Relaxed surfaces of Er2SiO4Se (Pbcm)

Miller indices refer to the conventional cell with roughly a = 6.0 Å, b = 6.9 Å, c = 10.8 Å. A slab's termination, or an adsorbate's site, needn't be the most stable one. Unless it was free, the lattice is the bulk crystal's, which may come from another functional.

A (100) slab (16 Er, 32 O, 8 Se and 8 Si atoms), relaxed in r2SCAN with the first 24 atoms held:
64
Lattice="6.8567 0 0 0 10.6894 0 0 0 26.2791" pbc="T T F"
Si 1.714 0 10.836
Si 1.714 5.345 10.836
Er 0.187 2.672 10.952
Er 3.241 8.017 10.952
O 0.462 0.339 11.815
O 0.462 5.006 11.815
O 2.967 5.684 11.815
O 2.967 10.351 11.815
Er 5.143 0 12.498
Er 5.143 5.345 12.498
Se 2.544 2.672 12.692
Se 0.884 8.017 12.692
Se 5.973 2.672 13.587
Se 4.313 8.017 13.587
Er 1.714 0 13.781
Er 1.714 5.345 13.781
O 3.89 0.339 14.464
O 3.89 5.006 14.464
O 6.395 5.684 14.464
O 6.395 10.351 14.464
Er 3.615 2.672 15.327
Er 6.67 8.017 15.327
Si 5.143 0 15.444
Si 5.143 5.345 15.444
Se 1.844 2.672 6.935
Se 1.584 8.017 6.935
Er 1.714 0 7.841
Er 1.714 5.345 7.841
O 3.822 0.412 8.453
O 3.822 4.933 8.453
O 6.463 5.757 8.453
O 6.463 10.278 8.453
Si 5.143 0 9.294
Er 3.502 2.672 9.312
Si 5.143 5.345 9.294
Er 6.783 8.017 9.312
O 1.742 1.302 9.863
O 1.742 4.043 9.863
O 1.686 6.647 9.863
O 1.686 9.387 9.863
O 5.292 1.318 10.297
O 5.292 4.027 10.297
O 4.993 6.662 10.297
O 4.993 9.372 10.297
O 1.863 1.318 15.982
O 1.863 4.027 15.982
O 1.565 6.662 15.982
O 1.565 9.372 15.982
O 5.17 1.302 16.417
O 5.17 4.043 16.417
O 5.115 6.647 16.417
O 5.115 9.387 16.417
Si 1.714 0 16.985
Er 0.074 2.672 16.967
Si 1.714 5.345 16.985
Er 3.354 8.017 16.967
O 0.393 0.412 17.826
O 0.393 4.933 17.826
O 3.035 5.757 17.826
O 3.035 10.278 17.826
Er 5.143 0 18.439
Er 5.143 5.345 18.439
Se 5.272 2.672 19.344
Se 5.013 8.017 19.344

A (100) slab (16 Er, 32 O, 8 Se and 8 Si atoms), relaxed in r2SCAN with the first 32 atoms held:
64
Lattice="6.8567 0 0 0 10.6894 0 0 0 28.068" pbc="T T F"
O 5.202 1.296 11.39
O 5.202 4.049 11.39
O 5.083 6.641 11.39
O 5.083 9.394 11.39
Si 1.714 0 11.73
Si 1.714 5.345 11.73
Er 0.187 2.672 11.846
Er 3.241 8.017 11.846
O 0.462 0.339 12.709
O 0.462 5.006 12.709
O 2.967 5.684 12.709
O 2.967 10.351 12.709
Er 5.143 0 13.392
Er 5.143 5.345 13.392
Se 2.544 2.672 13.587
Se 0.884 8.017 13.587
Se 5.973 2.672 14.481
Se 4.313 8.017 14.481
Er 1.714 0 14.676
Er 1.714 5.345 14.676
O 3.89 0.339 15.359
O 3.89 5.006 15.359
O 6.395 5.684 15.359
O 6.395 10.351 15.359
Er 3.615 2.672 16.222
Er 6.67 8.017 16.222
Si 5.143 0 16.338
Si 5.143 5.345 16.338
O 1.773 1.296 16.678
O 1.773 4.049 16.678
O 1.655 6.641 16.678
O 1.655 9.394 16.678
Se 1.942 2.672 7.864
Se 1.487 8.017 7.864
Er 1.714 0 8.772
Er 1.714 5.345 8.772
O 3.818 0.358 9.479
O 3.818 4.987 9.479
O 6.467 5.702 9.479
O 6.467 10.332 9.479
Si 5.143 0 10.334
Er 3.48 2.672 10.343
Si 5.143 5.345 10.334
Er 6.805 8.017 10.343
O 1.716 1.306 10.759
O 1.716 4.039 10.759
O 1.712 6.651 10.759
O 1.712 9.384 10.759
O 5.144 1.306 17.309
O 5.144 4.039 17.309
O 5.141 6.651 17.309
O 5.141 9.384 17.309
Si 1.714 0 17.734
Er 0.051 2.672 17.725
Si 1.714 5.345 17.734
Er 3.377 8.017 17.725
O 0.39 0.358 18.589
O 0.39 4.987 18.589
O 3.038 5.702 18.589
O 3.038 10.332 18.589
Er 5.143 0 19.296
Er 5.143 5.345 19.296
Se 5.37 2.672 20.204
Se 4.915 8.017 20.204
